Relaxed structures from a DFT study of the aqueous cleavage of the Zn-O bond of Zn(OH)(H2O)2-OIn(OH)2(H2O) (a cluster model of an oxide of In, Ga, Zn or Sn, such as IGZO or ITO) by HF2⁻; 3 further explicit waters

They can include metastable forms and fragments. Learned potentials proposed many of the starting structures.

The reactants' complex (2 F, 16 H, 1 In, 10 O and 1 Zn atoms, charge -1, singlet), relaxed in B3LYP-D4 in a continuum of water:
30
pbc="F F F"
O 3.664 2.589 1.031
In 2.039 1.314 0.865
O 1.963 -0.673 1.555
O 0.764 2.093 2.404
O 0.409 1.601 -0.5
Zn -1.111 0.332 -0.173
O -3.339 -2.534 -1.074
O -0.479 -1.346 0.85
O -1.574 1.457 1.564
F -0.8 -2.998 -1.108
F 1.428 0.482 -2.796
O 3.184 0.494 -1.009
O -0.808 -0.583 -2.086
O -3.135 0.052 -0.513
H 3.5 3.2 1.766
H 2.628 -1.205 1.094
H -2.371 -2.797 -1.069
H 1 1.711 3.263
H -3.751 -3.048 -0.363
H -0.502 -2.089 0.182
H 0.482 -1.194 1.12
H 0.739 1.406 -1.403
H -0.673 1.713 1.989
H -2.054 0.944 2.231
H 2.533 0.459 -1.793
H 3.894 1.098 -1.275
H -0.724 -1.552 -1.872
H 0.079 -0.271 -2.428
H -3.686 0.267 0.256
H -3.295 -0.921 -0.709

The products' complex (2 F, 16 H, 1 In, 10 O and 1 Zn atoms, charge -1, singlet), relaxed in B3LYP-D4 in a continuum of water:
30
pbc="F F F"
O -0.736 -1.256 -1.459
In -2.239 -0.076 -0.609
O -3.9 0.084 -1.825
O -2.738 -1.122 1.124
O -1.428 1.749 -0.039
Zn 1.005 -0.34 1.841
O -0.657 -1.436 2.646
O -0.158 1.344 2.141
O 2.31 0.916 0.677
F 2.247 -0.724 3.252
F 3.208 -0.89 -0.936
O 1.39 -0.065 -2.679
O 1.141 -1.759 0.339
O 0.967 2.244 -1.378
H -1.112 -2.027 -1.91
H -3.796 0.853 -2.407
H -0.479 -2.388 2.674
H -3.465 -0.687 1.596
H -1.488 -1.329 2.071
H -0.7 1.54 1.285
H -0.816 1.193 2.837
H -0.676 1.99 -0.622
H 1.823 1.516 0.066
H 2.783 0.288 0.056
H 0.586 -0.519 -2.317
H 2.128 -0.393 -2.1
H 0.396 -1.642 -0.322
H 1.971 -1.55 -0.181
H 1.143 1.461 -1.971
H 1.289 3.025 -1.85

An intermediate (2 F, 16 H, 1 In, 10 O and 1 Zn atoms, charge -1, singlet), relaxed in B3LYP-D4 in a continuum of water:
30
pbc="F F F"
O -0.397 2.065 3.341
In -0.1 0.742 1.803
O 1.815 0.039 2.802
O -0.748 -1.25 1.682
O 1.038 1.069 0.05
Zn 1.993 -0.581 -0.571
O -3.036 -1.068 0.248
O -1.946 1.43 0.622
O 3.177 -0.976 0.917
F -0.896 1.69 -1.732
F 2.614 -0.399 -2.374
O 0.436 -1.941 -0.602
O -1.506 -0.811 -2.117
O 1.064 1.447 -3.586
H -1.203 2.573 3.17
H 2.324 0.764 3.197
H -0.535 -1.754 2.482
H -2.274 -1.301 0.837
H 3.337 -1.925 1.024
H -0.243 -1.62 -1.251
H -2.517 0.626 0.516
H 2.432 -0.404 2.087
H -2.646 -1.095 -0.652
H 0.424 1.366 -0.661
H -1.29 0.162 -2.052
H -0.012 -1.823 0.288
H -1.661 -0.996 -3.054
H -1.626 1.622 -0.309
H 1.645 0.771 -3.166
H 0.337 1.577 -2.936

An intermediate (2 F, 16 H, 1 In, 10 O and 1 Zn atoms, charge -1, singlet), relaxed in B3LYP-D4 in a continuum of water:
30
pbc="F F F"
O -2.098 -0.618 2.739
In -1.259 -0.414 0.834
O -2.147 1.437 0.245
O -1.977 -1.425 -0.846
O 0.707 0.403 0.616
Zn 2.143 -0.449 -0.424
O -0.613 2.341 -1.676
O -0.09 -2.346 1.407
O 1.657 -0.933 -2.341
F 3.579 0.809 -0.611
F 2.344 -2.154 0.458
O 2.123 3.023 -1.286
O -0.415 -2.091 4.127
O -0.755 -0.16 -2.852
H -2.499 0.217 3.021
H -2.192 2.036 1.004
H -1.687 -2.349 -0.82
H -1.063 3.073 -2.121
H 2.255 -0.536 -2.994
H 1.196 2.72 -1.388
H 0.851 -2.335 1.079
H 0.716 -0.629 -2.593
H -1.221 2.068 -0.911
H 0.627 1.34 0.381
H -1.078 -1.442 3.746
H 2.647 2.225 -1.051
H 0.276 -1.545 4.53
H -0.04 -2.379 2.394
H -0.735 0.772 -2.528
H -1.255 -0.657 -2.139
